Relaxed crystal structures

Ca4P2O (I4/mmm), relaxed in r2SCAN:
{"group": "I4/mmm", "cell": {"a": 4.486, "c": 15.042}, "sites": [["Ca", "4c", 0, 0.5, 0], ["Ca", "4e", 0, 0, 0.1732], ["P", "4e", 0, 0, 0.3638], ["O", "2a", 0, 0, 0]]}
